Relaxed structures: AgSi3 on amorphous HfO2

The learned potential PET-MAD made the oxide and the electrode by melting and quenching. DFT then relaxed the atoms toward forces of 0.1 eV/Å.

A periodic stack of oxide and electrode (Ag21Hf42O84Si61), relaxed in r2SCAN:
208
Lattice="10.5 0 0 0 10.5 0 0 0 28.0409" pbc="T T T"
Hf 4.534 0.226 0.423
Hf 1.133 1.425 0.36
Hf 10.22 8.68 0.402
Hf 7.746 1.355 0.632
O 7.791 5.213 0.613
O 5.676 2.183 0.698
O 9.675 2.192 0.704
O 1.121 10.008 1.072
O 8.806 10.118 1.085
O 0.044 4.582 1.327
O 8.81 7.529 1.281
O 0.903 7.516 1.627
O 6.459 7.324 1.68
O 6.314 10.441 1.66
O 5.556 4.653 1.825
O 2.492 5.356 1.788
O 3.81 9.38 1.786
O 1.203 2.127 2.244
O 7.677 2.821 2.175
Hf 7.649 8.939 2.34
O 3.997 1.376 2.528
Hf 7.213 5.648 2.599
Hf 9.729 3.042 2.663
Hf 2.077 8.848 2.673
Hf 5.56 2.831 2.769
Hf 0.868 5.708 2.817
O 9.098 4.939 3.345
Hf 4.873 10.264 3.584
O 9.075 9.266 3.747
O 1.442 10.418 3.701
Hf 2.394 2.117 3.874
O 9.145 1.614 3.974
O 3.991 3.433 4.022
O 0.981 3.902 3.977
O 6.195 1.463 4.147
O 1.285 7.301 4.11
O 6.467 9.167 4.064
O 6.555 4.41 4.241
O 7.744 6.924 4.202
O 3.584 8.767 4.181
Hf 10.292 0.155 4.798
O 4.597 6.343 5.194
O 0.981 1.8 5.418
Hf 8.357 5.361 5.43
Hf 7.557 1.904 5.533
Hf 7.925 8.667 5.453
Hf 4.807 4.485 5.582
O 8.993 3.388 5.804
O 10.412 5.541 5.773
O 8.31 0.124 5.945
Si 3.919 0.628 5.972
Hf 0.742 7.352 6.036
Hf 4.184 8.109 5.953
O 10.303 9.054 6.006
Hf 0.567 3.648 6.119
O 2.583 4.345 6.184
O 6.273 3.15 6.585
O 8.673 7.114 6.635
O 6.193 8.218 6.642
O 2.493 7.535 6.767
Si 6.857 4.494 7.534
Si 3.705 1.949 7.915
Si 2.933 4.148 7.858
Si 2.852 10.259 7.901
Si 6.176 7.689 8.302
Si 6.241 0.769 8.379
Si 8.551 7.104 8.378
Si 4.971 5.52 8.451
Ag 8.711 0.147 8.59
Ag 10.248 2.385 8.809
Si 0.782 0.015 8.938
Si 0.954 4.6 9.086
Si 4.853 9.492 9.148
Ag 8.713 4.809 9.194
Si 10.29 8.37 9.344
Si 4.909 2.164 9.93
Ag 7.556 2.387 9.897
Si 1.453 6.786 9.914
Ag 3.886 7.176 10.138
Si 4.947 4.431 10.626
Ag 7.031 10.212 10.831
Si 1.393 0.952 11.056
Si 1.139 3.352 11.176
Si 8.892 8.569 11.238
Si 8.534 6.144 11.433
Ag 9.333 0.935 11.504
Si 7.101 4.309 11.496
Si 3.674 1.039 11.598
Si 4.703 9.491 11.556
Ag 6.509 7.623 11.741
Si 3.138 4.031 12.265
Si 1.367 7.09 12.252
Ag 7.426 2.244 12.931
Si 3.37 8.09 12.917
Ag 4.702 5.9 12.983
Si 10.301 8.583 13.093
Si 0.919 0.121 13.268
Si 0.024 3.878 13.293
Ag 6.615 9.954 13.56
Si 3.545 2.221 13.654
Si 1.843 5.356 13.712
Si 8.842 5.524 13.685
Si 9.889 1.782 14.011
Ag 6.795 6.807 14.478
Si 5.6 1.966 14.65
Si 2.703 9.632 14.651
Si 9.531 7.485 15
Ag 7.338 3.937 15.134
Ag 4.21 7.508 15.331
Si 4.883 10.272 15.309
Si 7.793 9 15.554
Si 2.413 2.169 15.917
Ag 9.061 0.671 16.046
Si 2.076 5.82 16.017
Ag 1.453 8.272 16.375
Si 1.096 0.321 16.719
Si 4.628 2.676 16.763
Si 9.272 3.122 16.797
Si 0.976 3.893 16.848
Si 6.001 6.261 16.76
Si 4.088 4.962 17.038
Ag 9.924 6.566 17.301
Si 7.931 5.027 17.411
Si 5.155 9.955 17.599
Si 7.506 9.648 17.777
Ag 6.667 1.553 18.3
Ag 3.442 0.991 18.492
Si 5.873 7.796 18.52
Ag 3.213 8.616 18.537
Si 9.183 1.842 18.931
Si 0.449 8.494 18.895
Si 0.833 0.459 19.114
Si 6.584 3.976 19.098
Si 1.227 4.429 19.158
Si 4.406 4.643 19.336
Ag 8.409 7.96 19.257
Si 2.894 2.904 19.856
Si 1.659 6.732 19.905
Si 9.614 3.962 19.97
Si 7.963 5.67 20.038
Si 4.193 6.809 20.093
O 2.783 2.394 21.512
O 0.893 6.507 21.454
O 4.646 7.193 21.649
Hf 7.469 3.51 21.734
O 9.549 3.801 21.721
O 7.403 5.661 21.745
O 8.899 8.849 21.783
O 7.634 1.431 21.937
Hf 2.022 0.504 22.122
O 5.488 2.937 22.088
O 4.058 0.058 22.173
O 2.26 8.949 22.222
Hf 0.285 8.284 22.307
O 0.125 10.462 22.276
O 6.289 9.343 22.408
Hf 7.543 7.592 22.609
Hf 5.744 0.96 22.739
Hf 0.402 4.933 22.765
O 2.477 5 22.776
Hf 4.309 8.648 22.9
Hf 8.726 0.083 22.995
Hf 3.735 3.391 23.041
O 0.878 3.05 23.306
O 9.448 6.709 23.303
O 7.54 3.755 23.887
O 4.456 1.822 24.142
O 4.657 4.931 24.142
O 6.419 6.966 24.133
O 1.959 0.636 24.205
O 6.967 0.797 24.344
O 0.51 8.529 24.303
O 8.198 9.002 24.269
O 9.507 1.292 24.409
O 3.266 7.617 24.467
O 0.798 5.654 24.641
Hf 2.803 5.653 24.701
O 5.164 9.149 24.821
Hf 6.537 5.199 24.914
Hf 0.78 2.302 25.085
O 2.712 3.426 25.105
Hf 7.967 2.321 25.42
Hf 9.955 7.05 25.494
Hf 1.676 9.612 25.606
O 9.675 3.387 25.731
Hf 6.97 9.711 25.74
O 5.921 3.335 25.922
Hf 4.202 2.31 26.143
O 8.293 5.796 26.084
Hf 4.413 7.857 26.249
O 0.729 0.619 26.51
O 5.308 0.631 26.64
O 7.956 0.674 26.742
O 3.024 6.286 26.66
O 0.665 8.294 26.72
O 5.791 5.97 26.824
O 8.646 8.313 26.789
O 3.268 9.287 26.907
O 0.213 5.848 27.12
O 1.13 3.271 27.32
O 6.046 8.581 27.265
O 7.759 3.113 27.388
O 3.925 3.933 27.55
Hf 9.542 4.275 27.576
O 3.083 1.432 27.785
Hf 7.402 7.061 27.766
Hf 5.962 4.142 27.947
Hf 2.152 4.949 27.942

A periodic stack of oxide and electrode (Ag21Hf42O84Si61), relaxed in r2SCAN:
208
Lattice="10.5 0 0 0 10.5 0 0 0 28.0709" pbc="T T T"
O 9.768 0.282 0.062
O 6.902 0.727 0.144
Hf 2.757 7.523 0.1
O 4.242 3.543 0.214
Hf 3.072 1.847 0.306
O 10.135 5.564 0.535
O 8.514 3.365 0.564
Hf 6.378 2.807 0.725
O 4.277 6.338 0.699
O 6.793 8.679 1.088
O 1.952 5.963 1.24
O 1.312 8.568 1.224
Hf 5.433 10.216 1.153
Hf 6.184 6.549 1.281
O 9.348 8.432 1.34
O 3.9 8.874 1.341
Hf 10.458 3.651 1.352
O 2.1 0.528 1.69
O 4.753 1.627 1.71
O 2.046 3.17 1.739
Hf 0.035 10.213 1.777
Hf 3.474 4.78 1.987
O 7.916 5.787 1.988
Hf 0.178 6.868 2.12
O 5.53 4.743 2.336
O 10.344 1.874 2.451
O 7.017 2.48 2.713
O 8.712 10.399 2.718
Hf 7.821 8.592 2.922
Hf 2.753 9.226 2.969
O 0.237 4.925 3.064
O 5.932 10.286 3.063
O 6.004 7.462 3.179
Hf 1.944 1.782 3.439
O 1.765 7.525 3.396
Hf 7.154 4.628 3.627
O 9.43 7.471 3.686
Hf 8.612 1.597 3.821
O 3.57 2.979 3.78
O 3.31 5.483 3.826
O 0.973 10.157 3.804
Hf 5.317 1.633 3.92
O 3.425 0.409 4.024
O 8.783 3.567 4.301
O 3.799 8.541 4.746
O 5.822 3.663 4.813
O 0.9 2.485 4.922
O 7.346 6.13 4.855
O 7.601 8.801 4.913
O 7.028 1.168 5.031
Hf 0.073 4.275 4.976
Hf 2.522 6.943 5.188
O 9.378 0.517 5.325
Hf 5.842 7.565 5.285
Hf 4.031 4.186 5.435
Hf 8.997 7.263 5.732
O 0.676 7.88 5.679
O 1.888 5.03 5.791
O 4.561 1.56 5.904
O 4.519 6.127 5.858
Hf 0.373 9.842 5.894
O 9.663 5.503 6.177
Hf 3.923 10.26 6.162
O 5.729 9.448 6.411
Hf 7.645 10.32 6.421
O 1.924 0.388 6.683
O 9.236 9.04 6.85
O 7.175 7.252 6.969
Si 1.786 5.121 7.589
Ag 7.714 3.981 7.941
Si 2.666 7.533 7.928
Si 2.217 1.175 8.234
Si 3.312 3.391 8.205
Si 8.926 1.521 8.282
Ag 10.372 3.863 8.544
Si 6.922 6.593 8.478
Si 5.577 3.377 8.847
Si 4.631 6.8 9.075
Si 3.962 10.172 9.161
Si 0.236 0.415 9.376
Si 0.966 8.441 9.408
Ag 8.238 8.653 9.613
Si 5.522 1.266 9.796
Si 5.688 8.634 9.942
Ag 8.577 5.657 10.039
Si 2.408 4.628 10.114
Si 7.732 0.606 10.162
Si 0.469 6.214 10.205
Si 8.859 2.821 10.413
Si 2.568 9.321 10.908
Si 4.154 5.796 11.101
Si 5.693 4.026 11.196
Si 0.268 1.621 11.541
Si 2.301 2.814 11.541
Si 4.557 1.906 11.784
Ag 8.547 7.484 12.198
Si 7.563 5.077 12.312
Si 6.068 8.571 12.31
Si 3.039 7.491 12.352
Si 0.727 6.81 12.479
Ag 7.136 2.351 12.7
Ag 8.168 10.175 12.671
Si 1.669 10.423 12.849
Si 10.379 8.909 13.318
Si 5.184 0.122 13.383
Si 6.009 6.446 13.524
Si 9.452 1.679 13.604
Si 2.296 3.766 13.636
Si 8.851 4.038 14.062
Si 0.48 5.152 14.124
Si 3.377 9.199 14.079
Si 4.323 4.798 14.191
Si 2.175 1.709 14.689
Ag 3.211 6.785 15.312
Si 5.821 1.136 15.435
Si 5.746 3.471 15.455
Si 10.263 8.227 15.556
Si 0.098 1.405 15.669
Si 6.709 6.695 15.742
Si 0.826 6.254 16.213
Si 7.672 4.576 16.252
Si 2.867 9.624 16.345
Si 3.735 1.408 16.43
Si 8.136 8.448 16.439
Ag 5.102 8.369 16.616
Si 7.482 0.256 16.833
Ag 0.869 3.647 16.795
Ag 3.69 4.225 16.804
Si 0.568 9.914 16.909
Ag 8.943 2.358 17.26
Ag 2.694 7.576 17.887
Ag 9.645 5.605 18.198
Ag 5.402 6.051 18.17
Ag 2.465 1.961 18.539
Ag 4.243 10.305 18.477
Ag 7.334 4.007 18.724
Si 8.412 7.884 18.748
Si 2.307 4.452 19.016
Si 6.08 8.486 18.971
Si 6.875 0.2 19.118
Si 10.089 9.647 19.149
Si 0.082 3.359 19.265
Ag 5.417 2.062 19.766
Si 4.551 4.373 19.849
Ag 9.004 1.294 19.885
Si 0.108 7.376 19.904
Si 2.304 6.553 20.099
Ag 2.069 9.241 20.056
O 7.403 4.404 20.981
Si 5.421 8.06 21.099
Hf 1.129 2.129 21.408
O 2.448 0.614 21.452
O 10.063 7.018 21.471
Si 4.088 6.158 21.566
Hf 8.2 6.012 21.666
O 6.992 7.709 21.736
O 5.239 9.474 22.037
O 1.887 3.818 22.181
O 10.025 1.656 22.366
Hf 6.027 3.762 22.414
O 4.515 2.319 22.553
Hf 1.048 5.83 22.636
Hf 3.891 0.407 22.783
O 9.634 5.112 22.947
O 3.253 6.176 23.102
O 7.072 5.4 23.25
Hf 6.967 9.019 23.318
O 8.967 9.693 23.265
O 7.559 2.829 23.421
Hf 8.74 1.19 23.796
Hf 3.042 3.399 23.899
O 2.973 9.306 23.907
O 6.795 0.399 23.975
O 2.399 1.546 24.033
O 1.007 7.375 24.021
O 4.952 4.058 24.299
O 5.385 8.048 24.285
Hf 8.529 4.368 24.426
O 1.402 4.68 24.39
O 8.092 7.655 24.422
Hf 10.05 8.62 24.639
Hf 3.329 7.501 24.756
O 4.543 0.629 24.888
O 9.612 2.619 25.054
O 0.491 10.383 25.186
Hf 2.772 0.042 25.605
Hf 6.563 7.14 25.69
O 7.17 5.109 25.786
O 8.432 0.494 25.943
Hf 6.201 0.663 26.035
O 3.025 3.654 26.029
O 9.681 5.125 26
O 4.713 6.324 26.006
Hf 5.018 4.307 26.342
Hf 1.182 4.761 26.315
Hf 10.305 1.338 26.496
O 2.107 6.465 26.518
O 9.61 8.366 26.525
O 3.084 8.727 26.47
O 6.571 9.138 26.454
O 6.183 2.612 26.621
O 1.79 1.082 27.022
O 4.327 0.539 27.433
O 0.538 3.161 27.539
Hf 8.383 5.203 27.621
O 7.474 7.027 27.586
Hf 8.3 9.262 27.647
O 6.382 4.766 28.053

A periodic stack of oxide and electrode (Ag21Hf42O84Si61), relaxed in r2SCAN:
208
Lattice="10.5 0 0 0 10.5 0 0 0 27.8613" pbc="T T T"
Hf 1.409 0.503 0.02
O 5.553 3.94 0.01
Hf 0.904 4.167 0.024
O 4.858 9.655 0.037
O 0.511 9.145 0.172
O 7.34 9.104 0.231
O 9.345 7.305 0.331
O 8.738 0.66 0.36
Hf 7.853 3.939 0.603
Hf 4.83 5.891 0.604
O 3.129 7.549 0.568
O 7.046 5.73 0.651
Hf 1.035 7.304 0.791
Hf 3.897 3.013 1.026
O 5.638 1.566 1.094
Hf 7.58 7.528 1.401
O 1.95 3.327 1.643
O 9.759 3.419 1.565
O 2.56 10.093 1.577
O 0.677 5.555 1.655
O 5.547 7.479 1.775
O 0.615 0.85 1.918
Hf 4.171 8.967 1.886
Hf 9.277 1.459 2.233
O 4.373 4.826 2.216
O 7.528 3.009 2.423
O 0.683 8.132 2.786
O 8.489 8.404 2.92
O 7.683 0.496 3.004
O 4.101 2.448 2.981
Hf 5.968 1.685 3.116
Hf 0.772 4.087 3.147
O 4.992 10.305 3.081
Hf 1.402 10.01 3.289
O 7.322 5.903 3.404
O 3.156 8.54 3.801
O 2.194 5.568 3.889
O 9.789 2.695 3.995
O 10.074 0.091 4.101
Hf 3.867 4.223 4.114
O 9.819 5.288 4.086
Hf 9.818 7.266 4.062
Hf 8.108 4.041 4.259
O 6.069 3.428 4.413
O 2.023 3.134 4.465
Hf 7.639 9.631 4.527
O 2.549 0.42 4.747
O 5.929 8.586 4.86
O 4.555 6.047 5.004
Hf 6.52 6.661 4.998
O 6.076 0.734 5.051
Hf 4.343 9.955 5.082
Hf 2.683 6.958 5.23
O 8.333 7.796 5.287
O 0.642 7.815 5.557
Hf 9.59 1.364 5.671
O 8.019 2.644 5.784
O 4.221 3.305 5.936
O 7.593 5.238 5.94
Hf 2.55 2.119 6.131
O 8.381 10.45 6.115
Hf 5.976 2.394 6.326
O 3.63 8.489 6.389
O 4.255 0.932 6.712
O 0.784 1.176 6.754
Si 2.01 4.892 7.195
Si 0.134 8.257 7.235
Si 8.155 5.32 7.576
Si 0.574 10.472 8.041
Si 10.341 4.598 8.136
Si 3.77 8.354 8.1
Si 8.271 7.583 8.173
Si 1.839 6.949 8.41
Si 4.293 1.216 8.511
Si 6.976 3.582 8.594
Si 2.831 3.042 8.744
Si 6.05 8.512 8.758
Ag 8.862 0.399 9.03
Ag 3.963 5.307 8.996
Si 2.693 10.209 9.088
Si 6.354 0.355 9.164
Si 9.158 2.94 9.354
Si 0.275 6.066 9.964
Si 5.93 4.709 10.371
Si 8.92 7.365 10.373
Ag 0.323 1.17 10.748
Si 5.526 9.448 10.898
Si 2.027 2.873 11.011
Ag 2.631 6.812 10.998
Si 9.807 9.365 11.238
Si 3.291 10.101 11.306
Si 9.074 3.881 11.543
Si 7.697 5.79 11.594
Si 0.789 4.726 11.826
Si 5.626 3.05 12.017
Si 1.484 8.82 12.056
Si 3.675 1.765 12.233
Si 7.781 2.242 12.736
Si 8.504 10.489 12.87
Si 6.508 9.262 13.043
Si 3.921 6.415 13.052
Ag 6.379 6.838 13.49
Ag 0.579 0.304 13.608
Si 5.203 4.563 13.768
Si 0.865 5.919 13.903
Ag 9.008 6.673 13.987
Si 1.406 8.263 14.336
Si 3.571 1.412 14.569
Si 4.874 9.901 14.678
Ag 9.864 4.042 14.837
Si 2.843 5.013 14.822
Si 3.681 7.904 14.861
Si 7.622 2.527 15.084
Si 1.72 2.936 15.281
Ag 7.631 10.471 15.315
Ag 7.245 5.002 15.398
Si 5.145 2.942 15.501
Ag 9.966 9.007 15.646
Ag 10.004 1.513 15.862
Ag 7.317 7.773 16.081
Ag 1.921 0.097 16.225
Si 3.747 6.314 16.611
Ag 9.489 6.083 16.823
Si 5.772 9.601 16.916
Ag 6.431 1.608 17.275
Ag 8.652 3.413 17.455
Si 2.186 3.671 17.526
Si 4.545 3.871 17.601
Ag 6.013 5.944 17.747
Si 3.605 9.806 17.871
Si 10.39 0.277 18.07
Si 9.602 8.475 18.096
Si 3.059 7.611 18.437
Si 7.288 8.142 18.631
Si 0.468 4.9 18.664
Si 8.425 1.242 18.956
Si 0.847 7.231 19.049
Si 6.572 10.364 19.12
Ag 3.454 2.078 19.167
Ag 6.112 3.338 19.504
Ag 8.28 5.182 19.472
Si 1.113 1.624 19.669
Si 6.253 6.519 20.22
Si 4.466 10.436 20.164
Si 10.466 3.506 20.49
Si 4.396 7.909 20.453
Si 8.265 2.66 20.697
O 1.042 7.784 20.66
O 1.07 0.676 21.164
O 2.821 5.554 21.219
O 9.616 6.189 21.623
O 8.951 9.248 21.694
Hf 0.477 9.365 21.837
Hf 8.128 7.335 21.919
O 0.575 3.93 22.044
Hf 1.132 6.124 22.048
O 4.202 7.64 22.137
Hf 2.741 1.456 22.157
O 3.968 3.12 22.163
Hf 4.496 5.228 22.194
O 8.12 2.18 22.324
Hf 5.81 2.125 22.425
O 6.261 4.12 22.472
O 6.364 0.103 22.607
Hf 4.558 9.542 22.875
O 2.487 9.902 22.969
O 0.916 7.854 23.176
O 7.435 6.083 23.321
Hf 8.176 10.253 23.438
Hf 7.942 4.073 23.63
O 7.416 8.46 23.623
O 10.272 10.193 23.618
O 4.281 1.059 23.675
O 1.938 5.324 23.823
O 1.86 1.988 23.967
Hf 0.7 3.671 24.104
O 4.614 5.837 24.134
O 6.727 2.477 24.29
O 9.716 5.17 24.359
O 9.462 2.677 24.601
Hf 6.35 6.963 24.797
O 5.066 8.74 24.781
Hf 1.142 9.129 24.79
O 4.043 3.568 25.349
Hf 3.339 1.663 25.423
O 7.144 4.859 25.443
O 2.483 7.588 25.481
Hf 2.982 5.504 25.554
O 10.157 8.05 25.593
O 8.05 0.019 25.657
Hf 5.927 3.308 25.907
O 1.555 3.901 25.893
O 2.633 10.18 26.011
Hf 9.412 6.158 26.068
O 7.795 7.393 26.114
O 0.094 0.072 26.175
O 5.264 1.301 26.179
Hf 9.296 1.668 26.282
Hf 3.949 8.559 26.433
O 4.896 6.694 26.523
O 0.873 6.112 26.954
Hf 9.156 9.127 27.009
O 7.506 2.458 27.067
O 9.352 4.456 27.201
O 0.364 2.195 27.406
O 2.988 1.804 27.505
Hf 6.484 0.455 27.552
O 3.143 4.827 27.682

A periodic stack of oxide and electrode (Ag21Hf42O84Si61), relaxed in r2SCAN:
208
Lattice="10.5 0 0 0 10.5 0 0 0 28.0425" pbc="T T T"
Hf 7.889 4.481 0.024
Hf 5.183 1.471 0.069
Hf 2.779 8.869 0.069
Hf 8.224 9.029 0.174
Hf 5.18 6.464 0.449
O 1.542 0.039 0.622
O 6.473 8.226 0.812
O 4.118 10.29 0.82
O 9.319 7.456 0.958
O 1.198 5.208 1.066
O 6.645 0.518 1.212
O 1.739 2.636 1.206
O 1.358 7.744 1.197
O 6.568 5.252 1.437
O 3.863 7.69 1.525
O 9.806 1.919 1.614
O 9.127 4.621 1.568
O 4.233 2.19 1.748
O 3.886 5.074 1.712
O 8.973 9.787 1.869
Hf 2.554 0.854 2.229
Hf 0.352 3.671 2.323
Hf 5.501 9.457 2.278
Hf 8.116 1.2 2.544
Hf 2.455 6.408 2.479
Hf 10.078 8.212 2.728
O 6.923 2.932 2.793
Hf 5.024 3.702 2.873
O 1.061 9.739 3.079
Hf 7.867 4.963 3.31
O 3.839 10.242 3.359
O 8.522 6.846 3.503
O 1.893 4.45 3.604
O 0.665 6.685 3.562
O 6.917 10.343 3.557
O 1.516 1.721 3.812
O 9.422 3.547 3.764
O 5.404 8.191 3.762
O 5.839 5.156 4.091
O 9.106 1.01 4.392
O 4.245 2.732 4.436
O 3.071 6.999 4.354
O 9.53 8.984 4.657
Hf 0.437 10.498 4.773
Hf 4.119 8.933 5.012
Hf 2.176 3.002 5.305
O 8.232 4.966 5.349
Hf 1.498 5.945 5.332
Hf 7.533 10.195 5.436
Hf 8.692 7.052 5.584
Hf 9.127 3.036 5.707
O 0.551 4.165 5.827
O 2.152 9.728 5.771
O 5.432 10.38 5.754
O 3.141 4.793 5.947
O 7.269 8.275 5.902
O 7.367 1.786 5.979
Hf 4.979 5.534 5.969
Hf 5.313 1.985 6.124
O 0.336 1.669 6.206
O 0.127 7.131 6.26
O 3.245 1.88 6.631
O 5.631 3.825 6.569
O 4.516 7.663 6.589
Si 1.882 9.732 7.51
Si 0.125 0.826 7.746
Si 1.049 7.438 7.741
Si 3.171 1.229 8.228
Si 8.188 6.099 8.219
Si 4.947 8.015 8.221
Si 8.861 9.793 8.294
Si 8.618 3.696 8.475
Ag 2.12 5.322 8.528
Si 5.861 5.949 8.558
Si 6.567 9.633 8.819
Si 5.4 1.156 9.081
Si 9.671 7.717 9.119
Si 2.213 2.993 9.445
Si 10.431 2.45 9.463
Ag 3.228 9.201 9.623
Si 6.838 2.895 9.833
Si 9.792 0.365 10.389
Si 9.334 5.029 10.386
Ag 3.713 6.601 10.481
Si 5.736 4.803 10.629
Si 1.034 5.83 10.711
Si 6.853 8.532 10.972
Si 1.344 9.963 11.063
Si 7.493 6.209 11.343
Si 0.171 7.921 11.311
Si 4.795 0.898 11.487
Si 3.01 2.512 11.61
Si 7.091 1.823 11.921
Si 4.71 8.783 11.917
Si 8.139 10.261 11.916
Ag 10.219 2.948 12.098
Si 4.319 4.407 12.522
Ag 1.77 4.737 12.797
Si 1.512 1.19 13.057
Ag 3.728 6.84 13.263
Ag 7.918 3.597 13.444
Ag 1.939 9.107 13.424
Si 9.84 7.516 13.481
Si 7.863 6.156 13.647
Ag 5.41 2.442 13.844
Si 8.88 9.581 14.035
Ag 4.561 10.257 13.96
Si 10.081 5.013 14.08
Ag 6.128 7.916 14.451
Ag 5.727 5.131 14.733
Si 0.007 0.597 14.839
Si 3.027 1.903 14.9
Ag 1.296 6.725 14.922
Ag 2.947 4.416 15.216
Si 7.016 1.447 15.57
Si 2.462 8.746 15.875
Si 7.368 9.629 15.898
Si 9.239 2.127 16.091
Si 9.644 4.438 16.339
Ag 3.951 6.778 16.289
Ag 8.082 6.532 16.368
Si 3.743 0.348 16.525
Si 5.152 8.978 16.713
Si 0.54 9.779 16.79
Ag 7.216 3.951 16.945
Si 5.449 2.03 17.201
Si 4.652 4.348 17.177
Si 2.555 3.083 17.384
Si 9.051 8.662 17.368
Ag 1.509 6.983 17.79
Si 0.487 3.907 18.193
Si 9.823 1.739 18.371
Si 3.005 1.084 18.613
Ag 7.514 0.026 18.778
Si 0.922 0.041 18.956
Si 5.303 9.057 19.095
Ag 8.06 5.325 19.249
Si 4.767 5.307 19.312
Si 9.444 7.396 19.351
Si 5.266 1.37 19.462
Ag 8.039 2.634 19.681
Si 6.372 7.043 19.731
Si 2.93 8.725 19.683
Si 0.461 5.544 19.877
Si 2.777 6.382 19.968
Si 5.926 3.532 20.419
O 9.794 8.028 20.922
O 2.534 9.193 21.366
Hf 0.425 9.645 21.568
O 0.656 1.157 21.874
O 2.868 3.721 21.921
O 8.132 5.683 22.041
O 4.036 0.89 22.05
O 9.142 3.156 22.123
O 5.932 3.629 22.169
O 6.252 8.953 22.208
Hf 6.507 6.983 22.397
O 9.18 10.207 22.431
O 4.515 7.085 22.504
Hf 2.351 1.978 22.585
Hf 3.001 5.541 22.628
Hf 9.999 6.601 22.59
Hf 4.203 9.251 22.578
O 7.313 1.332 22.923
Hf 9.57 1.603 23.198
Hf 5.416 1.845 23.238
Hf 7.771 4.074 23.179
O 1.199 5.831 23.232
O 0.547 8.422 23.339
O 8.323 7.754 23.518
Hf 7.565 9.753 23.607
O 2.135 0.243 23.884
O 5.41 10.394 24.025
O 3.631 2.312 24.241
O 0.84 2.616 24.196
O 6.601 5.651 24.249
O 9.348 5.448 24.325
O 3.888 5.116 24.376
O 3.508 8.577 24.38
O 8.743 2.963 24.692
O 8.608 0.398 24.886
O 6.217 2.959 24.875
Hf 1.558 9.152 24.931
O 6.773 8.451 25.344
Hf 8.053 6.785 25.44
Hf 5.275 4.651 25.546
Hf 2.407 1.498 25.622
Hf 10.382 3.99 25.58
Hf 4.978 9.296 25.753
O 0.721 0.261 26.059
Hf 7.766 1.701 26.137
O 3.209 10.228 26.38
O 6.047 0.437 26.553
O 1.274 5.2 26.569
O 9.195 8.019 26.606
O 1.493 8.028 26.675
O 1.203 2.728 26.775
O 9.213 5.465 26.833
O 6.66 5.838 26.86
O 3.718 2.479 27.017
O 9.229 2.933 27.088
O 4.39 7.92 27.108
O 4.17 5.127 27.244
O 8.777 0.401 27.482
O 6.629 2.917 27.623
Hf 0.241 6.756 27.662
Hf 0.099 1.253 27.843
Hf 2.497 4.065 27.843
